Relaxed structures from a DFT study of the 180° domain wall on (10-10) in wurtzite Al0.870Sc0.130N

They can include metastable forms and reference structures, such as a clean host or a free molecule. Learned potentials proposed many of the starting structures, and made any amorphous part.

The alloy with the wall at one place (Al94N108Sc14), relaxed in r2SCAN+rVV10:
216
Lattice="9.9989 0 0 0 9.4859 0 0.0545 1.5879 24.6979" pbc="T T T"
N 2.709 2.304 0.938
N 7.801 2.421 0.901
N 7.792 8.467 0.877
N 2.592 8.584 0.922
Sc 9.912 8.563 0.903
Al 4.636 2.297 0.954
Al 9.71 2.343 0.952
Al 4.727 5.431 0.976
Al 9.694 5.413 1.016
Al 4.603 8.598 0.961
N 2.826 5.447 1.063
N 7.788 5.44 1.136
Al 2.164 0.734 1.832
N 5.145 0.706 1.799
Sc 7.232 0.692 1.823
N 5.285 3.844 1.848
Al 2.178 3.877 1.846
N 5.255 7.03 1.831
N 0.252 0.836 1.934
N 0.289 3.864 1.877
Al 7.18 3.868 1.891
Al 2.209 6.978 1.92
Al 7.181 7.021 1.884
N 0.343 6.868 1.971
N 2.793 0.581 3.581
Al 4.676 0.676 3.625
N 2.822 3.958 3.596
Al 9.676 0.733 3.741
N 7.746 3.842 3.701
Al 4.702 3.887 3.662
Al 9.663 3.858 3.694
N 2.788 7.029 3.725
Al 4.692 7.013 3.656
N 7.784 7.027 3.702
Al 9.684 6.99 3.722
N 7.793 0.715 3.819
N 5.342 8.601 4.415
N 0.204 2.307 4.633
Sc 2.28 2.277 4.626
N 5.199 2.271 4.603
Al 7.165 2.29 4.628
N 0.27 5.42 4.618
Al 2.188 5.43 4.557
N 5.295 5.45 4.573
Al 7.194 5.44 4.577
N 0.244 8.601 4.599
Al 2.163 8.605 4.561
Al 7.218 8.598 4.589
N 2.82 5.294 6.323
N 2.743 8.75 6.344
N 7.763 2.318 6.41
Al 9.663 2.304 6.435
Al 4.71 5.38 6.394
N 7.76 5.418 6.38
Al 9.66 5.422 6.414
Sc 4.816 8.643 6.402
Al 9.639 8.617 6.423
Al 4.704 2.316 6.486
N 7.677 8.604 6.452
N 2.824 2.284 6.609
N 0.253 0.711 7.319
Al 7.214 0.777 7.333
N 0.272 3.87 7.341
N 5.3 3.873 7.342
Al 7.19 3.868 7.318
N 0.157 7.024 7.31
Sc 2.235 7.008 7.303
Al 7.191 6.951 7.326
Al 2.165 0.725 7.37
N 5.337 0.84 7.438
Al 2.186 3.857 7.359
N 5.258 6.886 7.403
Al 9.722 0.748 9.144
N 7.851 0.855 9.077
Al 4.689 3.877 9.148
N 7.782 3.859 9.106
Al 9.685 3.871 9.149
N 7.799 6.883 9.096
Al 9.683 6.985 9.145
N 2.734 0.699 9.193
Al 4.656 0.74 9.19
N 2.783 3.905 9.15
Al 4.683 6.99 9.21
N 2.79 7.008 9.274
Al 2.194 2.336 10.04
Al 7.189 2.328 10.02
Al 7.184 5.376 10.021
Sc 7.265 8.637 10.031
N 0.292 2.311 10.064
N 5.28 2.308 10.06
N 0.3 5.435 10.052
Al 2.194 5.434 10.102
N 5.274 5.423 10.099
N 0.217 8.604 10.054
Al 2.167 8.587 10.078
N 5.186 8.618 10.06
N 7.752 2.303 11.828
N 2.834 2.445 11.796
N 7.841 5.299 11.769
N 2.76 8.5 11.85
Al 4.713 2.342 11.858
Al 9.664 2.302 11.868
N 2.749 5.438 11.912
Al 4.654 5.432 11.895
Al 9.718 5.408 11.858
Al 4.655 8.587 11.878
Al 9.71 8.636 11.914
N 7.829 8.73 11.987
Al 7.2 3.844 12.754
N 0.279 3.853 12.796
Al 2.177 3.888 12.787
N 5.296 3.882 12.791
N 0.241 7.012 12.789
Al 2.17 6.997 12.792
N 5.165 7.019 12.798
Sc 7.247 6.96 12.798
N 0.219 10.227 12.788
Sc 2.275 10.235 12.795
N 5.202 10.21 12.782
Al 7.166 10.278 12.781
N 7.812 10.387 14.539
N 2.785 3.86 14.595
Al 4.676 3.867 14.588
N 7.789 3.879 14.562
Al 9.691 3.869 14.617
N 2.727 7.03 14.626
Al 4.631 7.027 14.621
Al 4.682 10.209 14.645
Al 9.695 10.26 14.611
N 7.893 6.858 14.717
Al 9.751 6.984 14.65
N 2.808 10.208 14.778
N 0.296 2.315 15.511
Al 2.221 2.317 15.532
N 5.243 2.309 15.48
Al 7.167 2.367 15.455
N 0.319 5.414 15.505
Al 2.226 5.425 15.492
N 5.231 5.438 15.455
Al 7.167 5.368 15.496
N 0.224 8.634 15.508
Al 2.211 8.615 15.524
N 5.186 8.611 15.471
Sc 7.304 8.634 15.473
N 7.241 2.407 17.316
Al 0.402 2.307 17.405
N 2.321 2.313 17.411
Al 5.334 2.319 17.384
N 7.213 5.314 17.352
Al 0.421 5.42 17.394
N 2.332 5.418 17.391
Al 5.308 5.407 17.354
Al 0.426 8.624 17.419
N 2.335 8.618 17.407
Al 5.265 8.621 17.363
N 7.154 8.611 17.459
N 4.737 7.008 18.141
Al 2.852 7.012 18.248
Al 2.885 3.862 18.291
N 4.766 3.864 18.31
Al 7.87 3.858 18.267
N 9.779 3.873 18.278
Sc 7.865 6.967 18.313
N 9.949 7.017 18.281
Al 2.877 10.219 18.275
N 4.797 10.216 18.305
N 9.905 10.204 18.286
Sc 7.829 10.257 18.331
N 2.267 3.844 20.081
Al 5.382 3.833 20.126
N 7.298 3.847 20.094
Al 0.37 3.866 20.095
Al 0.428 7.02 20.121
N 2.375 7.024 20.13
Al 0.403 10.211 20.117
N 2.297 10.231 20.088
Sc 5.251 7.031 20.156
Al 5.351 10.236 20.172
N 7.318 7.018 20.301
N 7.236 10.224 20.288
Al 2.884 2.302 21.012
N 9.78 2.308 20.99
Al 2.852 5.371 21.01
Al 7.896 5.398 21.034
N 9.811 5.443 21.012
N 9.805 8.603 20.971
Al 2.852 8.683 21.002
N 4.784 2.306 21.055
Al 7.868 2.308 21.082
N 4.729 5.295 21.105
Al 7.883 8.639 21.064
N 4.718 8.755 21.12
Al 0.402 2.31 22.788
N 2.292 2.296 22.826
N 2.247 5.308 22.777
N 7.27 5.279 22.782
Al 0.375 5.413 22.844
Al 0.367 8.627 22.785
N 2.239 8.746 22.761
N 7.254 8.744 22.814
Al 5.376 2.292 22.887
N 7.277 2.302 22.901
Al 5.388 5.359 22.864
Al 5.379 8.688 22.882
N 9.796 10.216 23.547
Al 2.865 3.833 23.727
Al 7.913 3.845 23.737
N 9.834 3.844 23.734
Sc 2.774 7.033 23.73
Al 2.846 10.227 23.701
Al 7.906 10.214 23.705
N 4.783 3.845 23.774
N 5.001 7.018 23.765
Sc 7.709 7.017 23.787
N 9.942 7.034 23.782
N 4.759 10.217 23.781
